Relaxed structures: Hf2Co3Ni4

Biaxial strain was applied to Hf2Co3Ni4 in the (010) plane. Positive strain is tensile. Indices refer to the conventional cell of the ordered crystal (C2/m). The atoms and the rest of the lattice relaxed, so that the only stress is the imposed one.

Hf2Co3Ni4 (C2/m), -0.8% biaxial strain in the (010) plane, spin-polarized, relaxed in r2SCAN (VASP):
{"group": "C2/m", "cell": {"a": 4.56, "b": 8.144, "c": 6.264, "beta": 106.03}, "sites": [["Co", "2a", 0, 0, 0], ["Co", "4e", 0.25, 0.25, 0], ["Hf", "4i", 0.1083, 0.5, 0.2712], ["Ni", "8j", 0.1323, 0.1658, 0.3471]]}

Hf2Co3Ni4 (C2/m), -0.8% biaxial strain in the (010) plane, spin-polarized, relaxed in PBEsol (VASP):
{"group": "C2/m", "cell": {"a": 4.548, "b": 8.081, "c": 6.157, "beta": 105.93}, "sites": [["Co", "2a", 0, 0, 0], ["Co", "4e", 0.25, 0.25, 0], ["Hf", "4i", 0.1055, 0.5, 0.2679], ["Ni", "8j", 0.1284, 0.1654, 0.3435]]}

Hf2Co3Ni4 (C2/m), -1.6% biaxial strain in the (010) plane, spin-polarized, relaxed in r2SCAN (VASP):
{"group": "C2/m", "cell": {"a": 4.523, "b": 8.204, "c": 6.213, "beta": 106.03}, "sites": [["Co", "2a", 0, 0, 0], ["Co", "4e", 0.25, 0.25, 0], ["Hf", "4i", 0.11, 0.5, 0.2712], ["Ni", "8j", 0.1346, 0.1657, 0.3473]]}

Hf2Co3Ni4 (C2/m), -1.6% biaxial strain in the (010) plane, spin-polarized, relaxed in PBEsol (VASP):
{"group": "C2/m", "cell": {"a": 4.511, "b": 8.143, "c": 6.107, "beta": 105.93}, "sites": [["Co", "2a", 0, 0, 0], ["Co", "4e", 0.25, 0.25, 0], ["Hf", "4i", 0.1068, 0.5, 0.2679], ["Ni", "8j", 0.1305, 0.1654, 0.344]]}

Hf2Co3Ni4 (C2/m), -2.4% biaxial strain in the (010) plane, spin-polarized, relaxed in r2SCAN (VASP):
{"group": "C2/m", "cell": {"a": 4.486, "b": 8.267, "c": 6.163, "beta": 106.03}, "sites": [["Co", "2a", 0, 0, 0], ["Co", "4e", 0.25, 0.25, 0], ["Hf", "4i", 0.1118, 0.5, 0.2711], ["Ni", "8j", 0.1371, 0.1656, 0.3477]]}

Hf2Co3Ni4 (C2/m), -2.4% biaxial strain in the (010) plane, spin-polarized, relaxed in PBEsol (VASP):
{"group": "C2/m", "cell": {"a": 4.475, "b": 8.209, "c": 6.058, "beta": 105.93}, "sites": [["Co", "2a", 0, 0, 0], ["Co", "4e", 0.25, 0.25, 0], ["Hf", "4i", 0.1083, 0.5, 0.268], ["Ni", "8j", 0.1327, 0.1653, 0.3445]]}

Hf2Co3Ni4 (C2/m), -2.4% biaxial strain in the (010) plane, other dimensions held, spin-polarized, relaxed in r2SCAN (VASP):
{"group": "C2/m", "cell": {"a": 4.486, "b": 8.088, "c": 6.163, "beta": 106.03}, "sites": [["Co", "2a", 0, 0, 0], ["Co", "4e", 0.25, 0.25, 0], ["Hf", "4i", 0.1084, 0.5, 0.2706], ["Ni", "8j", 0.1337, 0.1654, 0.3474]]}

Hf2Co3Ni4 (C2/m), -2.4% biaxial strain in the (010) plane, other dimensions held, spin-polarized, relaxed in PBEsol (VASP):
{"group": "C2/m", "cell": {"a": 4.475, "b": 8.022, "c": 6.058, "beta": 105.93}, "sites": [["Co", "2a", 0, 0, 0], ["Co", "4e", 0.25, 0.25, 0], ["Hf", "4i", 0.1056, 0.5, 0.2676], ["Ni", "8j", 0.1301, 0.165, 0.3445]]}
